Relaxed surfaces of WCaO4 (Pbcn)

Miller indices refer to the conventional cell with roughly a = 5.2 Å, b = 12.4 Å, c = 5.0 Å. A slab's termination, or an adsorbate's site, needn't be the most stable one. Unless it was free, the lattice is the bulk crystal's, which may come from another functional.

A (111) slab (12 Ca, 48 O and 12 W atoms), relaxed in r2SCAN:
72
Lattice="7.2454 0 0 3.4158 12.9377 0 0 0 24.9271" pbc="T T F"
O 7.937 7.673 7.744
O 7.556 11.443 7.671
O 6.398 2.821 7.86
O 2.873 5.976 8.083
O 4.818 11.442 8.13
O 2.045 1.023 8.242
Ca 6.982 0.591 8.604
O 6.592 5.591 8.637
W 8.461 6.281 8.709
Ca 4.797 7.04 8.673
W 6.671 12.622 8.659
O 3.272 9.116 8.834
O 4.562 0.832 9.074
Ca 8.18 9.545 9.147
O 1.239 4.283 9.27
O 5.883 9.089 9.344
Ca 2.992 2.839 9.407
W 6.634 3.688 9.355
W 4.495 10.242 9.455
O 4.883 3.978 9.968
O 10.277 11.687 9.975
O 6.334 11.762 10.21
O 7.142 2.207 10.298
O 8.65 7.063 10.276
O 4.701 6.617 10.898
O 8.719 10.109 11.438
O 4.358 10.165 11.353
O 2.888 1.884 11.51
O 6.727 4.697 11.479
W 4.968 5.126 11.874
W 10.183 11.679 11.899
O 3.122 4.601 12
O 8.88 12.891 12.028
Ca 8.497 5.932 12.349
Ca 6.594 12.514 12.348
O 4.272 12.781 12.318
Ca 6.822 1.95 12.579
O 7.217 8.039 12.61
Ca 4.895 8.306 12.579
O 4.95 3.281 12.927
O 2.609 7.929 12.899
W 8.551 9.141 13.028
W 3.105 2.756 13.053
O 1.346 3.186 13.448
O 5.185 5.998 13.417
O 10.015 10.711 13.489
O 7.131 10.655 13.574
O 3.372 1.265 14.029
O 8.176 5.675 14.629
O 6.668 0.82 14.651
O 5.155 9.058 14.717
O 3.19 3.904 14.959
O 8.457 9.133 14.952
Ca 5.081 5.043 15.52
W 6.994 10.578 15.472
W 1.439 4.194 15.572
O 5.606 11.731 15.584
O 6.834 3.599 15.657
Ca 3.309 11.275 15.78
O 3.511 7.051 15.853
O 8.216 11.704 16.093
W 6.857 1.601 16.218
Ca 3.276 0.842 16.254
O 1.481 2.291 16.29
Ca 8.336 7.291 16.323
W 4.818 8.198 16.268
O 6.028 6.859 16.685
O 5.2 1.907 16.845
O 6.671 9.378 16.797
O 1.675 5.061 17.067
O 0.136 0.209 17.183
O 3.933 9.377 17.256

A (010) slab (4 Ca, 16 O and 4 W atoms), relaxed in r2SCAN:
24
Lattice="4.9748 0 0 0 5.2675 0 0 0 25.7092" pbc="T T F"
O 2.935 1.128 7.52
O 4.528 4.14 7.52
Ca 1.244 2.634 8.094
W 3.731 0 8.625
O 0.19 1.072 9.215
O 2.298 4.195 9.215
O 2.664 1.117 10.266
O 4.799 4.151 10.266
W 1.244 0 10.802
Ca 3.731 2.634 11.641
O 0.472 1.077 11.998
O 2.015 4.19 11.998
O 2.96 1.557 13.712
O 4.503 3.711 13.712
Ca 1.244 0 14.069
W 3.731 2.634 14.907
O 0.176 1.517 15.443
O 2.311 3.75 15.443
O 2.677 1.562 16.494
O 4.785 3.706 16.494
W 1.244 2.634 17.084
Ca 3.731 0 17.615
O 0.447 1.506 18.19
O 2.04 3.762 18.19

A (221) slab (20 Ca, 80 O and 20 W atoms), relaxed in r2SCAN:
120
Lattice="11.258 0 0 -2.4646 13.2656 0 0 0 26.6884" pbc="T T F"
O 9.344 2.47 7.453
O 7.091 9.083 7.996
O 8.741 11.413 7.994
Ca 9.84 0.323 8.204
O -0.261 7.296 8.282
O 0.786 0.592 8.432
O 9.608 5.214 8.369
Ca 8.576 7.216 8.351
O 0.253 11.159 8.559
O 1.883 5.504 8.751
W 9.204 3.348 8.973
O 7.46 3.787 9.096
W 0.154 5.728 9.114
W 7.875 10.198 9.093
W -0.921 12.345 9.187
O 6.565 11.773 9.303
O 4.955 1.825 9.542
O -0.126 3.795 9.453
O 9.207 9.047 9.538
Ca 0.226 9.074 9.853
O 9.423 1.814 9.982
O 4.253 10.452 9.98
Ca 1.258 2.161 10.146
O 7.257 6.455 10.097
O 2.405 8.32 10.146
O 2.636 0.084 10.182
Ca 3.561 6.145 10.184
Ca 2.431 12.79 10.243
O 5.218 4.559 10.502
O -1.927 11.57 10.462
O 0.058 6.333 10.765
O 6.996 9.927 10.794
O 4.66 12.99 10.827
W 7.08 4.869 10.96
W 4.843 2.588 11.108
O 8.853 4.334 11.09
W 5.751 11.576 11.058
O 3.024 3.144 11.153
W 3.515 9.28 11.18
O 4.707 7.932 11.338
O 2.017 10.829 11.33
O 6.648 2.924 11.626
O 4.743 1.031 12.021
O 0.484 1.068 11.995
Ca 8.329 1.422 12.063
Ca 6.944 7.975 12.072
O 6.907 12.444 12.104
O 2.775 5.655 12.227
O -0.088 9.43 12.162
O 4.92 10.54 12.37
Ca -0.924 5.267 12.578
O 6.845 5.549 12.594
O 9.179 7.499 12.649
O 0.814 3.709 12.667
Ca -2.098 12.022 12.662
O 2.72 9.118 12.908
O 0.215 12.106 12.994
W 2.649 4.077 13.085
W 1.376 10.758 13.15
O 4.403 3.49 13.19
O 9.852 2.424 13.498
W -0.843 8.421 13.539
W 0.348 1.837 13.603
O 0.318 7.073 13.694
O 9.07 10.062 13.78
O 2.183 2.205 14.021
Ca 2.63 7.157 14.026
O 2.612 11.681 14.04
O 7.41 0.365 14.094
Ca 3.921 0.647 14.11
O 6.871 8.639 14.318
O 0.222 0.259 14.461
O 0.621 9.749 14.527
Ca 5.926 4.492 14.626
O 4.883 6.736 14.584
Ca 4.847 11.204 14.617
O 2.514 4.846 14.694
O 9.512 4.883 14.667
O 7.608 2.99 15.062
O 7.083 11.247 15.35
O -1.484 8.35 15.358
O -0.027 2.769 15.535
W 8.275 9.899 15.508
O 5.403 1.58 15.599
W 9.412 3.326 15.58
W 6.039 7.604 15.631
W 7.176 1.045 15.728
O 7.131 6.189 15.861
O 4.795 9.253 15.895
O 0.475 12.846 15.924
O 9.037 1.355 16.186
O 2.459 7.61 16.227
Ca 9.359 6.39 16.445
Ca 1.739 3.753 16.542
O 0.361 5.83 16.506
O -1.873 10.859 16.543
Ca 8.23 13.035 16.504
O 4.533 12.725 16.591
O 4.832 4.1 16.707
O 7.537 8.727 16.708
Ca 0.306 10.106 16.836
O 9.3 4.089 17.146
O 3.124 2.118 17.236
O 2.584 10.133 17.151
O 5.225 7.406 17.385
W 1.454 6.834 17.501
W 2.843 0.185 17.575
O 6.795 2.127 17.592
W 3.915 8.981 17.595
W 5.051 2.566 17.716
O 1.114 0.41 17.937
O 0.279 8.02 18.13
O 4.648 0.699 18.319
O 2.211 5.322 18.256
Ca 3.215 11.963 18.337
O 0.793 11.884 18.406
Ca 4.415 5.591 18.484
O 3.049 7.766 18.695
O 4.699 10.096 18.692
O 4.912 3.444 19.235

A (110) slab (12 Ca, 48 O and 12 W atoms), relaxed in r2SCAN:
72
Lattice="4.9748 0 0 0 13.4926 0 0 0 28.4985" pbc="T T F"
O 4.327 3.877 7.374
O 3.135 10.623 7.374
Ca 3.806 6.03 8.112
Ca 3.656 12.777 8.112
O 2.27 2.109 8.158
O 0.218 8.855 8.158
O 4.702 1.199 8.567
O 2.761 7.946 8.567
W 3.742 2.977 8.768
W 3.72 9.723 8.768
O 0.714 6.353 9.205
O 1.773 13.099 9.205
O 3.076 4.477 9.587
O 4.386 11.223 9.587
W 1.215 1.229 9.868
W 1.273 7.975 9.868
O 0.309 3.005 10.035
O 2.178 9.751 10.035
O 2.734 1.937 10.616
O 4.728 8.683 10.616
Ca 1.295 4.853 11.023
Ca 1.192 11.599 11.023
O 0.46 0.491 11.307
O 2.027 7.237 11.307
O 4.492 5.735 12.33
O 2.97 12.481 12.33
Ca 3.688 1.337 12.618
Ca 3.774 8.083 12.618
O 2.262 4.184 13.034
O 0.225 10.931 13.034
O 4.733 3.194 13.483
O 2.729 9.941 13.483
W 3.746 5.048 13.796
W 3.716 11.794 13.796
O 1.943 1.637 14.131
O 0.544 8.383 14.131
O 3.032 6.589 14.368
O 4.431 13.335 14.368
W 1.228 3.178 14.702
W 1.259 9.924 14.702
O 0.242 5.031 15.015
O 2.246 11.778 15.015
O 2.713 4.041 15.464
O 4.75 10.788 15.464
Ca 1.201 0.142 15.881
Ca 1.287 6.889 15.881
O 0.483 2.491 16.168
O 2.005 9.237 16.168
O 2.948 0.989 17.191
O 4.515 7.735 17.191
Ca 3.68 3.373 17.476
Ca 3.783 10.119 17.476
O 2.241 6.289 17.882
O 0.247 13.035 17.882
O 4.666 5.221 18.464
O 2.796 11.967 18.464
W 3.702 0.251 18.63
W 3.76 6.997 18.63
O 1.899 3.749 18.912
O 0.589 10.495 18.912
O 4.26 1.873 19.294
O 3.202 8.619 19.294
W 1.233 5.249 19.731
W 1.254 11.995 19.731
O 2.214 0.28 19.932
O 0.273 7.026 19.932
O 2.705 6.117 20.341
O 4.757 12.863 20.341
Ca 1.169 2.195 20.387
Ca 1.319 8.942 20.387
O 0.648 4.349 21.124
O 1.84 11.095 21.124

A (101) slab (12 Ca, 48 O and 12 W atoms), relaxed in r2SCAN:
72
Lattice="7.2454 0 0 0 12.4219 0 0 0 26.6424" pbc="T T F"
O 6.748 4.183 7.713
O 4.087 12.29 8.327
O 2.135 2.522 8.492
Ca 7.102 2.095 8.844
O 1.185 6.096 8.766
O 1.365 0.046 8.911
W 3.373 1.284 9.105
Ca 3.019 4.616 9.138
W 6.834 5.278 9.081
O 4.987 5.758 9.12
O 4.735 2.431 9.15
O 4.402 8.57 9.204
O 6.95 10.324 10.008
O 7.167 4.066 10.341
O 6.644 7.033 10.329
Ca 1.365 8.094 10.34
Ca 4.64 10.784 10.342
W 0.984 11.488 10.378
W 4.803 7.436 10.468
O 2.348 10.305 10.47
O 6.795 0.647 10.607
O 3.141 0.728 10.8
O 3.12 6.668 10.836
O 3.089 3.954 11.317
O 4.94 8.662 11.765
O 5.027 5.824 12.247
O 0.95 11.879 12.226
O 5.497 2.336 12.404
O 5.268 11.923 12.412
W 6.767 1.089 12.458
O 0.892 2.216 12.621
W 3.322 5.201 12.593
Ca 3.21 1.97 12.698
Ca 6.797 4.348 12.662
O 1.107 8.37 12.701
O 1.451 5.595 12.768
O 3.55 4.052 13.941
O 3.206 6.827 13.874
Ca 1.447 10.452 13.944
W 1.335 7.221 14.049
Ca 5.105 8.074 13.98
O 3.765 10.206 14.021
O 6.634 0.499 14.23
O 6.406 10.086 14.238
W 5.136 11.333 14.184
O 3.707 0.542 14.417
O 6.875 6.598 14.395
O 6.963 3.76 14.878
O 1.568 8.468 15.326
O 1.537 5.754 15.807
O 1.516 11.694 15.843
O 5.108 11.775 16.036
O 2.309 2.117 16.172
W 7.1 4.986 16.175
W 3.673 0.934 16.264
Ca 0.017 1.638 16.301
Ca 3.292 4.328 16.303
O 5.259 5.389 16.313
O 4.736 8.356 16.301
O 4.952 2.098 16.634
O 0.255 3.852 17.439
O 6.915 6.664 17.522
Ca 1.638 7.806 17.505
O 7.167 9.991 17.492
W 1.284 11.137 17.537
W 5.068 7.144 17.561
O 3.292 12.376 17.732
Ca 4.801 10.327 17.798
O 3.472 6.326 17.876
O 2.522 9.9 18.151
O 0.57 0.132 18.315
O 5.155 8.239 18.929

A (131) slab (16 Ca, 64 O and 16 W atoms), relaxed in r2SCAN:
96
Lattice="7.2454 0 0 3.0021 16.4934 0 0 0 26.7194" pbc="T T F"
O 6.237 0.836 7.348
O 6.478 8.641 8.038
O 3.562 11.322 7.977
O 2.093 8.465 8.352
O 8.124 10.953 8.735
O 2.774 3.897 8.832
Ca 4.318 9.191 8.833
O 1.219 1.871 8.927
W 6.642 1.071 8.986
W 7.861 9.173 8.988
O 6.485 3.077 9.217
O 7.737 5.448 9.229
Ca 2.763 0.394 9.384
W 1.101 3.806 9.468
W 2.807 11.89 9.473
O 3.294 16.061 9.468
O 4.963 0.905 9.826
O 8.77 13.189 9.762
Ca 4.692 4.23 9.929
Ca 6.547 12.54 9.884
O 6.071 10.317 10.204
O 4.14 12.848 10.186
O 6.072 14.849 10.24
O 2.847 10.405 10.489
O 7.761 8.439 10.7
O 4.856 8.194 10.859
O 3.289 5.945 11.064
O 1.299 3.817 11.235
Ca 2.704 14.603 11.173
O 5.89 5.586 11.482
Ca 8.16 6.271 11.508
O 6.793 1.155 11.632
O 3.104 0.615 11.74
O 4.59 2.903 11.778
W 6.243 9.513 11.879
W 4.594 6.731 11.976
W 6.233 14.984 12.025
W 5.03 1.172 12.052
O 8.03 15.588 12.12
O 6.549 13.233 12.207
O 4.432 15.15 12.562
Ca 1.425 2.017 12.657
Ca 2.668 10.194 12.747
O 4.968 10.43 12.716
O 7.602 10.383 12.654
O 6.233 7.908 12.898
O 2.584 12.683 12.895
O 3.209 7.953 12.974
O 4.451 5.999 13.746
O 5.075 1.269 13.825
O 1.427 6.044 13.821
O 2.691 3.522 14.003
Ca 4.991 3.758 13.972
O 7.303 3.569 14.065
Ca 6.235 11.935 14.063
O 6.23 15.296 14.158
O 1.11 0.719 14.513
O 9.877 14.858 14.599
W 3.066 7.221 14.744
W 2.629 12.78 14.667
W 4.429 15.462 14.694
W 1.416 4.439 14.84
O 3.07 11.049 14.942
O 4.555 13.337 14.979
O 8.112 12.797 15.087
Ca 6.744 7.682 15.211
O 1.769 8.366 15.238
O 6.361 10.136 15.484
Ca 7.958 15.842 15.546
O 4.37 8.007 15.655
O 2.803 5.759 15.86
O 7.143 5.513 16.019
O 4.812 3.547 16.23
O 3.52 1.104 16.533
O 1.588 3.635 16.515
O 4.59 15.597 16.48
Ca 1.113 1.412 16.835
Ca 2.967 9.722 16.79
O 2.696 13.047 16.893
O 6.135 0.763 16.957
W 4.852 2.062 17.247
W 6.559 10.146 17.252
Ca 4.896 13.558 17.336
O 7.367 14.384 17.251
O 7.167 8.505 17.491
O 8.419 10.875 17.502
W 7.044 4.779 17.731
W 8.263 12.881 17.733
O 6.44 12.081 17.792
Ca 3.341 4.761 17.886
O 4.885 10.055 17.887
O 6.78 3 17.985
O 5.566 5.487 18.367
O 4.097 2.631 18.742
O 1.181 5.311 18.682
O 8.667 13.116 19.371

A (131) slab (24 Ca, 96 O and 24 W atoms), relaxed in r2SCAN:
144
Lattice="7.2454 0 0 3.0021 16.4934 0 0 0 32.1673" pbc="T T F"
O 6.229 0.812 7.341
O 3.563 11.372 7.975
O 6.461 8.674 8.104
O 2.069 8.5 8.415
O 1.268 1.841 8.813
O 2.894 3.823 8.815
O 8.114 10.999 8.764
Ca 4.298 9.226 8.878
W 6.679 1.065 8.964
W 7.842 9.222 9.05
O 6.559 3.052 9.231
O 7.859 5.388 9.191
Ca 2.812 0.385 9.367
W 1.213 3.742 9.435
W 2.82 11.947 9.473
O 3.336 16.063 9.458
O 4.998 0.922 9.827
O 8.797 13.254 9.757
Ca 4.794 4.276 9.905
Ca 6.572 12.569 9.88
O 4.162 12.882 10.197
O 6.081 10.364 10.258
O 6.145 14.858 10.251
O 2.845 10.453 10.48
O 7.75 8.477 10.759
O 4.82 8.279 10.927
O 3.369 5.966 11.004
O 1.42 3.73 11.197
Ca 2.759 14.647 11.202
O 5.974 5.696 11.416
Ca 8.268 6.272 11.393
O 6.819 1.14 11.604
O 3.165 0.643 11.721
O 4.653 2.972 11.779
W 6.196 9.564 11.938
W 5.051 1.234 12.005
W 4.637 6.738 11.991
W 6.313 14.969 12.042
O 6.614 13.217 12.204
O 8.086 15.61 12.161
O 4.522 15.168 12.574
Ca 1.429 1.927 12.67
Ca 2.647 10.16 12.702
O 7.585 10.363 12.753
O 4.957 10.522 12.769
O 2.506 12.676 12.91
O 3.117 7.92 12.972
O 6.131 7.963 12.971
O 1.462 5.949 13.668
O 4.411 5.959 13.702
O 5.101 1.324 13.791
O 7.233 3.573 13.802
Ca 4.916 3.726 14.117
O 2.611 3.376 14.162
Ca 6.377 11.988 14.155
O 6.351 15.206 14.177
O 1.27 0.641 14.573
W 1.258 4.404 14.729
W 2.924 7.163 14.705
W 2.74 12.713 14.663
O 2.738 14.844 14.678
O 4.578 13.258 14.807
W 4.554 15.376 14.761
O 2.999 10.952 14.891
Ca 6.541 7.809 15.255
O 1.614 8.244 15.277
O 8.221 12.855 15.262
Ca 8.148 16.041 15.335
O 4.232 7.967 15.615
O 6.247 10.221 15.647
O 7.021 5.587 15.725
O 2.701 5.644 15.786
O 5.372 3.55 16.382
O 1.052 3.606 16.443
O 4.828 15.465 16.52
O 3.841 1.226 16.552
Ca 2.927 9.645 16.832
O 6.459 0.949 16.89
Ca 1.532 1.385 16.912
O 2.854 12.832 16.905
O 8.076 14.735 17.276
W 6.815 4.79 17.439
W 6.521 10.311 17.406
O 6.497 12.429 17.36
W 5.149 2.03 17.462
O 8.337 10.843 17.489
W 8.334 12.974 17.504
O 6.803 8.552 17.594
O 5.462 5.817 18.006
O 4.724 10.481 17.99
Ca 4.698 13.699 18.012
Ca 3.157 5.467 18.051
O 8.086 5.621 18.365
O 2.972 7.87 18.376
O 3.662 3.234 18.465
O 6.61 3.244 18.5
O 1.942 1.231 19.196
O 4.956 1.274 19.195
O 8.569 13.011 19.258
O 6.118 15.165 19.398
O 3.49 15.324 19.414
Ca 6.644 7.267 19.498
Ca 8.428 15.527 19.465
O 6.553 10.519 19.594
O 2.988 10.077 20.007
O 4.461 12.47 19.963
W 4.762 10.718 20.126
W 3.435 2.455 20.176
W 3.021 7.96 20.163
W 4.879 16.123 20.229
O 3.42 6.222 20.388
O 4.908 8.551 20.446
O 8.499 8.053 20.563
Ca 7.051 2.921 20.774
O 2.099 3.497 20.751
O 6.653 5.463 20.971
Ca 8.316 11.04 20.965
O 3.253 0.915 21.241
O 4.704 3.227 21.163
O 0.323 0.716 21.409
O 8.23 15.234 21.687
O 4.93 10.829 21.916
O 4.994 15.322 21.91
O 6.913 12.805 21.97
Ca 3.279 4.918 22.263
O 3.075 8.272 22.34
Ca 4.503 13.118 22.287
O 2.278 12.433 22.41
W 6.86 5.452 22.732
O 7.739 9.624 22.71
W 8.255 13.74 22.694
Ca 5.261 8.808 22.8
O 1.513 6.141 22.937
O 7.459 3.805 22.977
W 3.233 16.465 23.118
W 8.64 8.128 23.203
Ca 6.777 16.461 23.289
O 5.179 5.371 23.352
O 6.805 7.353 23.355
O 2.961 14.688 23.403
O 6.003 0.694 23.752
O 1.611 0.519 24.063
O 7.512 14.315 24.192
O 1.844 8.381 24.827

A (021) slab (12 Ca, 48 O and 12 W atoms), relaxed in r2SCAN:
72
Lattice="5.2675 0 0 0 15.9154 0 0 0 26.352" pbc="T T F"
O 3.572 2.417 7.594
O 4.329 10.375 7.594
Ca 5.073 4.05 8.092
O 0.546 6.229 8.117
Ca 2.828 12.008 8.092
O 2.088 14.186 8.117
O 4.043 0.244 9.132
O 3.858 8.201 9.132
W 2.838 1.956 9.158
O 1.495 3.166 9.201
W 5.063 9.913 9.158
O 1.139 11.124 9.201
O 3.817 5.347 9.461
O 4.085 13.304 9.461
W 4.96 6.756 9.57
W 2.941 14.714 9.57
O 1.72 0.547 9.734
O 0.914 8.505 9.734
O 3.86 2.647 10.434
O 4.041 10.604 10.434
O 0.836 6.14 10.935
O 1.798 14.098 10.935
Ca 2.521 4.626 11.234
Ca 0.113 12.584 11.234
Ca 0.093 0.941 11.314
Ca 2.54 8.899 11.314
O 3.911 7.07 11.55
O 3.99 15.027 11.55
O 1.044 3.016 12.059
O 1.59 10.974 12.059
O 1.681 0.157 12.924
O 4.105 4.708 12.901
W 5.203 6.662 12.852
O 0.952 8.115 12.924
O 3.797 12.666 12.901
W 2.698 14.619 12.852
O 4.315 1.945 13.428
O 3.586 9.903 13.428
W 0.064 3.398 13.5
O 1.163 5.352 13.451
W 2.57 11.356 13.5
O 1.471 13.31 13.451
O 4.224 7.044 14.293
O 3.677 15.002 14.293
O 1.356 2.991 14.802
O 1.277 10.948 14.802
Ca 2.727 1.161 15.038
Ca 5.174 9.119 15.038
Ca 2.747 5.434 15.118
Ca 5.155 13.391 15.118
O 4.431 3.92 15.417
O 3.47 11.878 15.417
O 1.407 7.413 15.918
O 1.227 15.371 15.918
O 4.353 1.555 16.618
O 3.548 9.513 16.618
W 0.308 3.304 16.782
W 2.326 11.262 16.782
O 1.451 4.713 16.891
O 1.183 12.671 16.891
W 0.204 0.147 17.194
O 1.41 1.859 17.22
O 3.772 6.894 17.151
W 2.43 8.105 17.194
O 1.224 9.817 17.22
O 4.129 14.852 17.151
O 4.722 3.831 18.235
O 3.179 11.789 18.235
Ca 0.195 6.01 18.26
Ca 2.439 13.967 18.26
O 1.696 7.643 18.758
O 0.938 15.601 18.758
